Relaxed surfaces of BaAuC6 (R-3m)

Miller indices refer to the conventional cell with roughly a = 4.9 Å, c = 65.7 Å. A slab's termination, or an adsorbate's site, needn't be the most stable one. Unless it was free, the lattice is the bulk crystal's, which may come from another functional.

A (11-26) slab (20 Au, 20 Ba and 120 C atoms), relaxed in r2SCAN+rVV10 with the first 60 atoms held:
160
Lattice="8.5467 0 0 2.8489 22.5149 0 0 0 27.8313" pbc="T T F"
C 4.274 12.327 11.87
C 9.971 12.328 11.87
C 5.698 12.356 11.877
C 8.547 12.355 11.877
Ba 4.273 2.091 12.1
C 3.561 8.835 12.35
C 4.986 8.836 12.35
C 7.834 8.835 12.35
C 9.259 8.836 12.351
Au 1.424 4.001 12.529
Au 7.122 4.002 12.529
Ba 2.849 14.998 12.47
C 3.563 21.704 12.71
C 6.409 21.703 12.714
C 7.836 21.703 12.714
C 10.682 21.704 12.71
Au 5.698 16.892 12.895
Au 8.547 16.891 12.895
Ba 4.273 5.895 12.954
C 2.137 12.056 13.074
C 3.561 12.057 13.074
C 6.41 12.057 13.073
C 7.835 12.058 13.074
Ba 2.849 18.802 13.325
C 1.424 8.537 13.548
C 7.122 8.537 13.548
C 2.849 8.566 13.554
C 5.698 8.565 13.554
C 4.276 21.434 13.916
C 5.698 21.434 13.916
C 8.547 21.433 13.916
C 9.968 21.433 13.916
C 4.273 11.815 14.284
C 5.697 11.787 14.278
C 8.547 11.786 14.277
C 9.971 11.815 14.284
Ba 8.547 1.55 14.507
C 3.561 8.294 14.758
C 4.986 8.296 14.758
C 7.834 8.295 14.757
C 9.259 8.296 14.757
Au 2.849 3.461 14.936
Au 5.698 3.46 14.936
Ba 7.122 14.457 14.877
C 3.563 21.163 15.122
C 6.409 21.164 15.117
C 7.836 21.164 15.117
C 10.682 21.163 15.122
Au 4.273 16.35 15.303
Au 9.971 16.351 15.303
Ba 8.547 5.354 15.361
C 2.137 11.516 15.481
C 3.561 11.517 15.481
C 6.41 11.516 15.481
C 7.835 11.517 15.481
Ba 7.122 18.261 15.732
C 1.425 8.024 15.961
C 2.849 7.997 15.955
C 5.698 7.996 15.955
C 7.122 8.025 15.961
Ba 4.267 6.521 7.894
C 3.658 0.221 8.018
C 4.89 0.221 8.016
C 6.482 13.179 8.332
C 7.76 13.18 8.333
Ba 2.849 20.117 8.284
C 2.219 13.232 8.37
C 3.477 13.231 8.37
Au 5.741 18.356 8.403
Au 8.503 18.356 8.403
C 2.768 8.582 8.706
C 5.78 8.576 8.706
C 1.453 8.58 8.762
C 7.095 8.581 8.762
Ba 8.545 2.181 9.026
C 4.227 22.422 9.046
C 10.018 22.42 9.046
C 5.609 22.474 9.076
C 8.635 22.473 9.076
C 4.285 12.915 9.467
C 5.69 12.887 9.461
C 8.553 12.888 9.461
C 9.958 12.916 9.467
Ba 7.122 15.66 9.789
C 3.56 8.86 9.864
C 4.988 8.859 9.864
C 7.843 8.985 9.896
C 9.252 8.986 9.896
Au 2.831 4.464 10.136
Au 5.712 4.466 10.137
C 3.57 22.167 10.279
C 6.411 22.227 10.281
C 7.834 22.226 10.281
C 10.674 22.167 10.279
Ba 8.546 6.27 10.391
Au 4.231 17.549 10.589
Au 10.013 17.55 10.589
C 2.136 12.593 10.66
C 3.561 12.592 10.66
C 6.411 12.607 10.667
C 7.833 12.607 10.667
C 2.855 8.921 11.116
C 5.692 8.921 11.115
C 1.433 8.983 11.127
C 7.115 8.983 11.127
Ba 7.122 19.309 11.1
C 4.275 21.947 11.502
C 9.969 21.947 11.502
C 5.692 21.96 11.502
C 8.553 21.96 11.502
C 4.275 20.92 16.329
C 5.692 20.907 16.329
C 8.553 20.907 16.329
C 9.969 20.92 16.329
Ba 4.274 1.043 16.731
C 4.281 11.369 16.704
C 5.703 11.431 16.716
C 8.541 11.431 16.716
C 9.963 11.369 16.704
Au 1.383 2.802 17.242
Au 7.164 2.803 17.242
C 3.562 7.745 17.164
C 4.985 7.745 17.164
C 7.835 7.76 17.171
C 9.259 7.759 17.171
Ba 2.849 14.082 17.44
C 7.834 20.64 17.55
C 6.41 20.64 17.55
C 3.57 20.7 17.552
C 10.674 20.7 17.552
Au 5.683 15.886 17.694
Au 8.565 15.888 17.695
C 2.144 11.366 17.935
C 3.552 11.367 17.935
Ba 4.274 4.692 18.042
C 6.407 11.493 17.967
C 7.836 11.492 17.967
C 1.437 7.436 18.364
C 7.111 7.437 18.364
C 2.843 7.464 18.37
C 5.705 7.465 18.371
Ba 2.85 18.171 18.806
C 4.227 20.447 18.786
C 5.61 20.394 18.756
C 8.635 20.393 18.755
C 10.018 20.445 18.786
C 4.3 11.771 19.069
C 5.615 11.776 19.125
C 8.627 11.77 19.126
C 9.942 11.772 19.069
Au 2.893 1.996 19.428
Au 5.655 1.996 19.428
Ba 8.547 0.235 19.547
C 7.919 7.121 19.461
C 9.176 7.12 19.461
C 3.635 7.172 19.499
C 4.913 7.173 19.499
C 6.506 20.131 19.815
C 7.738 20.131 19.813
Ba 7.129 13.831 19.937
